Relaxed point defects in TiHf2C3 (P-3m1)

Each is one defect in a periodic cell, named by the atoms that it adds and removes. Nearby atoms may have rearranged, and its site needn't be the most stable one. Unless it was free, the lattice is the bulk crystal's, which may come from another functional.

Cu in place of one Hf atom (C27CuHf17Ti9, net moment 0.6 μB), relaxed in r2SCAN:
54
Lattice="4.8268 -2.7868 -7.8471 0 5.5735 -7.8471 4.8268 2.7868 7.8471" pbc="T T T"
C 4.831 2.773 -11.788
Hf 4.831 -0.926 -10.411
Hf 3.239 1.887 -10.417
Hf 6.424 1.886 -10.416
Hf 1.644 4.649 -10.417
Hf 8.019 4.648 -10.416
C 4.831 0.946 -9.079
C 3.214 3.714 -9.046
C 6.45 3.713 -9.046
Ti 1.628 2.797 -7.85
Ti 4.832 2.82 -7.867
Ti 8.035 2.798 -7.851
Ti 3.249 5.561 -7.867
Ti 6.414 5.561 -7.868
Ti 3.215 0.008 -7.847
Ti 0.005 5.567 -7.847
C 4.831 -0.926 -6.612
C 3.216 1.86 -6.615
C 6.447 1.86 -6.615
C 1.61 4.642 -6.615
C 4.831 4.647 -6.629
C 8.053 4.642 -6.614
Hf 4.832 0.924 -5.269
Hf 3.22 3.717 -5.271
Hf 6.443 3.717 -5.27
C 3.209 0.011 -3.941
C 6.454 0.011 -3.941
C 1.614 2.789 -3.92
C 4.831 2.779 -3.917
C 8.049 2.79 -3.92
C 3.213 5.581 -3.917
C 6.449 5.581 -3.917
Cu 4.83 -0.927 -2.614
Hf 3.237 1.833 -2.569
Hf 6.426 1.833 -2.569
Hf 4.832 4.647 -2.564
C 1.626 0.924 -1.232
C 4.832 0.943 -1.199
C 8.036 0.924 -1.232
C 3.221 3.718 -1.222
C 6.441 3.718 -1.222
C 4.832 6.506 -1.222
Ti 1.622 2.794 0
Ti 4.832 2.772 -0.004
C 3.225 1.866 1.232
C 6.437 1.866 1.233
C 4.831 4.647 1.239
Hf 1.607 0.935 2.578
Hf 4.832 0.934 2.577
Hf 8.056 0.935 2.578
Hf 3.217 3.715 2.582
Hf 6.446 3.715 2.582
Hf 4.831 6.511 2.582
C 4.831 2.789 3.927

Cu in place of one Ti atom (C27CuHf18Ti8), relaxed in r2SCAN:
54
Lattice="4.8268 -2.7868 -7.8471 0 5.5735 -7.8471 4.8268 2.7868 7.8471" pbc="T T T"
C 4.831 2.789 -11.79
Hf 4.832 -0.933 -10.39
Hf 3.224 1.861 -10.424
Hf 6.439 1.861 -10.424
Hf 4.832 4.646 -10.424
Hf 1.608 4.651 -10.39
Hf 8.055 4.651 -10.389
C 4.831 0.93 -9.074
C 3.221 3.719 -9.074
C 6.442 3.719 -9.074
Ti 3.219 0.008 -7.845
Ti 1.617 2.783 -7.845
Ti 4.831 2.789 -7.845
C 4.831 -0.879 -6.614
C 3.225 1.862 -6.614
C 6.438 1.862 -6.614
C 1.655 4.623 -6.614
C 4.831 4.645 -6.614
C 8.008 4.623 -6.613
Hf 4.831 0.924 -5.278
Hf 3.216 3.722 -5.278
Hf 6.447 3.722 -5.277
C 3.222 0.002 -3.922
C 6.44 0.002 -3.922
C 1.613 2.789 -3.922
C 4.832 2.79 -3.922
C 8.05 2.789 -3.922
C 3.222 5.576 -3.922
C 6.44 5.577 -3.922
Hf 3.216 1.857 -2.566
Hf 6.447 1.856 -2.566
Hf 4.831 4.655 -2.566
C 4.831 0.934 -1.23
C 1.656 0.956 -1.23
C 8.008 0.955 -1.23
C 3.224 3.717 -1.23
C 6.438 3.717 -1.23
C 4.831 6.458 -1.23
Cu 0.005 0.003 0.002
Ti 3.23 0.003 0.002
Ti 6.433 0.002 0.002
Ti 1.617 2.796 0.002
Ti 4.832 2.789 0.001
Ti 3.218 5.57 0.002
C 3.222 1.86 1.23
C 6.442 1.859 1.23
C 4.831 4.649 1.23
Hf 1.608 0.928 2.546
Hf 8.055 0.928 2.546
Hf 4.831 6.512 2.546
Hf 4.832 0.933 2.581
Hf 3.224 3.718 2.581
Hf 6.439 3.718 2.581
C 4.831 2.789 3.946

Cu in place of one C atom (C26CuHf18Ti9), relaxed in r2SCAN:
54
Lattice="4.8268 -2.7868 -7.8471 0 5.5735 -7.8471 4.8268 2.7868 7.8471" pbc="T T T"
C 4.827 2.792 -11.771
Hf 3.22 1.866 -10.418
Hf 6.434 1.866 -10.418
Hf 1.617 4.642 -10.418
Hf 4.827 4.645 -10.413
Hf 8.037 4.642 -10.418
Hf 4.827 -0.929 -10.319
C 3.224 3.719 -9.068
C 6.429 3.719 -9.068
C 4.827 0.93 -9.019
Ti 1.606 2.785 -7.829
Ti 4.827 2.786 -7.846
Ti 8.048 2.785 -7.829
Cu 4.827 -0.929 -7.194
C 3.191 1.862 -6.611
C 6.463 1.862 -6.611
C 1.599 4.619 -6.611
C 4.827 4.645 -6.605
C 8.055 4.619 -6.611
Hf 3.216 3.715 -5.271
Hf 6.437 3.715 -5.271
Hf 4.827 0.99 -5.22
Hf 1.662 6.472 -5.22
Hf 7.992 6.472 -5.22
C 3.223 -0.003 -3.924
C 6.431 -0.003 -3.924
C 1.61 2.787 -3.896
C 4.827 2.765 -3.933
C 8.044 2.787 -3.896
C 3.199 5.584 -3.933
C 6.454 5.584 -3.933
Hf 3.224 1.852 -2.571
Hf 6.43 1.852 -2.571
Hf 4.827 4.645 -2.602
C 1.61 0.928 -1.171
C 4.827 0.921 -1.22
C 8.043 0.928 -1.171
C 3.256 3.737 -1.244
C 6.398 3.737 -1.244
C 4.827 6.459 -1.244
Ti 1.881 2.944 -0.051
Ti 7.773 2.944 -0.051
Ti 4.827 8.046 -0.051
Ti 3.217 0 0.001
Ti 6.436 0 0.001
Ti 4.827 2.79 0.018
C 3.235 1.879 1.236
C 6.419 1.879 1.236
C 4.827 4.645 1.256
Hf 4.827 0.931 2.576
Hf 3.231 3.723 2.61
Hf 6.423 3.723 2.61
Hf 4.827 6.488 2.61
C 4.827 2.786 3.952
